Relaxed structures: F-43m InSb(100) on Pa-3 MgSe2(100)

2 cells of InSb(100) on 1 of MgSe2(100), with [001] along [010]; the film is strained by −1.3% and −1.3% in the plane and +1.6% along its normal. The learned potential PET-MAD placed the film on the substrate, for up to three pairs of terminations. DFT then relaxed up to 6 Å on each side of the interface, with the rest of the substrate held and the rest of the film rigid, and the same atoms of each slab alone.

The strained slab of F-43m InSb(100) alone (14 In and 14 Sb atoms), relaxed in r2SCAN+rVV10:
28
Lattice="6.4411 0 0 0 6.4411 0 0 0 33.6" pbc="T T F"
In 1.636 5.466 6.628
Sb 6.179 0.923 6.757
Sb 3.533 3.567 6.755
In 1.635 2.246 8.506
In 4.855 5.466 8.505
Sb 3.24 0.63 10.181
Sb 0.032 3.865 10.181
In 4.855 2.249 11.825
In 1.635 5.47 11.825
Sb 0.024 0.639 13.483
Sb 3.245 3.86 13.483
In 1.635 2.249 15.141
In 4.855 5.47 15.141
Sb 3.245 0.639 16.799
Sb 0.024 3.86 16.799
In 4.855 2.249 18.457
In 1.635 5.47 18.457
Sb 0.024 0.639 20.115
Sb 3.245 3.86 20.115
In 1.635 2.249 21.773
In 4.855 5.47 21.773
Sb 3.256 0.627 23.414
Sb 0.012 3.871 23.414
In 4.852 2.253 25.101
In 1.633 5.472 25.102
Sb 0.321 0.941 26.815
Sb 2.961 3.581 26.819
In 4.864 5.48 26.817

The interface (14 In, 12 Mg, 14 Sb and 24 Se atoms), relaxed in r2SCAN+rVV10:
64
Lattice="6.4411 0 0 0 6.4411 0 0 0 56" pbc="T T F"
Se 5.731 0.814 6.958
Se 3.928 4.031 6.954
Mg 3.337 0.027 7.885
Mg 6.322 3.251 7.885
Se 2.534 2.607 8.275
Se 0.686 5.831 8.278
Se 5.732 2.509 10.309
Se 3.929 5.727 10.31
Mg 3.185 3.2 10.902
Mg 0.034 6.424 10.905
Se 2.534 0.686 11.629
Se 0.686 3.907 11.629
Se 5.755 0.686 13.478
Se 3.907 3.907 13.478
Mg 3.22 0 14.164
Mg 0 3.22 14.164
Se 2.534 2.534 14.85
Se 0.686 5.755 14.85
Se 5.755 2.534 16.698
Se 3.907 5.755 16.698
Mg 0 0 17.384
Mg 3.22 3.22 17.384
Se 2.534 0.686 18.07
Se 0.686 3.907 18.07
Se 5.754 0.715 19.902
Se 3.883 3.916 19.896
Mg 6.38 3.264 20.635
Mg 3.265 6.432 20.634
Se 2.483 2.513 21.207
Se 0.739 5.81 21.247
Se 5.684 2.643 23.23
Se 3.985 5.75 23.178
Mg 0.016 0.168 23.648
Mg 3.091 3.293 23.611
Se 0.611 4.192 24.473
Se 2.018 1.351 25.255
In 3.595 5.762 25.822
In 2.198 3.491 26.92
Sb 5.605 0.689 27.321
Sb 0.331 4.919 28.719
Sb 3.501 1.8 28.901
In 1.878 0.09 30.462
In 5.146 3.407 30.49
Sb 0.367 1.825 32.126
Sb 3.588 5.045 32.126
In 5.198 0.215 33.784
In 1.978 3.435 33.784
Sb 3.588 1.825 35.442
Sb 0.367 5.045 35.442
In 1.978 0.215 37.1
In 5.198 3.435 37.1
Sb 0.367 1.825 38.758
Sb 3.588 5.045 38.758
In 5.198 0.215 40.416
In 1.978 3.435 40.416
Sb 3.588 1.825 42.074
Sb 0.367 5.045 42.074
In 1.962 0.201 43.723
In 5.207 3.457 43.722
Sb 0.374 1.838 45.401
Sb 3.593 5.055 45.409
In 4.821 0.618 46.967
In 2.373 3.055 46.97
Sb 3.558 1.797 49.09

The strained slab of F-43m InSb(100) alone (14 In and 14 Sb atoms), relaxed in r2SCAN+rVV10:
28
Lattice="6.4411 0 0 0 6.4411 0 0 0 35.84" pbc="T T F"
In 0.954 2.45 6.796
In 3.021 4.503 6.801
Sb 5.208 0.255 7.112
Sb 3.503 1.952 8.692
Sb 0.463 4.993 8.693
In 1.98 0.255 10.409
In 5.2 3.475 10.409
Sb 0.368 1.863 12.061
Sb 3.588 5.084 12.061
In 5.199 0.253 13.719
In 1.978 3.474 13.719
Sb 3.588 1.863 15.377
Sb 0.368 5.084 15.377
In 1.978 0.253 17.035
In 5.199 3.474 17.035
Sb 0.368 1.863 18.694
Sb 3.588 5.084 18.694
In 5.199 0.253 20.352
In 1.978 3.474 20.352
Sb 3.588 1.863 22.01
Sb 0.368 5.084 22.01
In 1.962 0.239 23.659
In 5.207 3.495 23.658
Sb 0.374 1.876 25.337
Sb 3.593 5.094 25.345
In 4.821 0.657 26.902
In 2.374 3.093 26.905
Sb 3.558 1.835 29.025
